Relaxed structures: P-6m2 WN(10-10) on P3121 Te(10-10)

6 cells of WN(10-10) on 2 of Te(10-10), with [0001] along [0001]; the film is strained by +4.7% and +3.0% in the plane and −2.4% along its normal. The learned potential PET-MAD placed the film on the substrate, for up to three pairs of terminations. DFT then relaxed up to 6 Å on each side of the interface, with the rest of the substrate held and the rest of the film rigid, and the same atoms of each slab alone.

The strained slab of P-6m2 WN(10-10) alone (30 N and 30 W atoms), relaxed in r2SCAN+rVV10:
60
Lattice="0 5.9503 0 -8.9331 0 0 0 0 24" pbc="T T F"
N -6.773 2.915 6.912
N -3.796 2.914 6.912
N -0.818 2.914 6.912
N -6.774 5.887 6.912
N -3.796 5.89 6.912
N -0.818 5.89 6.912
W -8.254 1.427 7.573
W -5.274 1.428 7.573
W -2.297 1.427 7.573
W -8.263 4.402 7.573
W -5.288 4.403 7.573
W -2.309 4.403 7.573
N -8.258 2.919 9.215
N -5.28 2.92 9.215
N -2.302 2.92 9.215
N -8.258 5.898 9.215
N -5.28 5.896 9.215
N -2.302 5.893 9.215
W -6.767 1.428 9.945
W -3.79 1.428 9.944
W -0.813 1.426 9.945
W -6.767 4.403 9.944
W -3.789 4.403 9.945
W -0.811 4.401 9.945
N -6.766 2.916 11.591
N -3.789 2.916 11.591
N -0.811 2.916 11.591
N -6.766 5.891 11.591
N -3.789 5.891 11.591
N -0.811 5.891 11.591
W -8.255 1.426 12.378
W -5.277 1.426 12.378
W -2.299 1.426 12.378
W -8.255 4.401 12.378
W -5.277 4.401 12.378
W -2.299 4.401 12.378
N -8.255 2.917 13.975
N -5.278 2.917 13.975
N -2.3 2.917 13.975
N -8.255 5.892 13.975
N -5.278 5.892 13.975
N -2.3 5.892 13.975
W -6.769 1.423 14.82
W -3.791 1.423 14.82
W -0.813 1.423 14.82
W -6.769 4.399 14.82
W -3.791 4.399 14.82
W -0.813 4.399 14.82
N -6.763 2.912 16.441
N -3.786 2.912 16.441
N -0.808 2.912 16.441
N -6.763 5.887 16.441
N -3.786 5.887 16.441
N -0.808 5.887 16.441
W -8.254 1.422 17.062
W -5.276 1.422 17.062
W -2.299 1.422 17.062
W -8.254 4.397 17.062
W -5.276 4.397 17.062
W -2.299 4.397 17.062
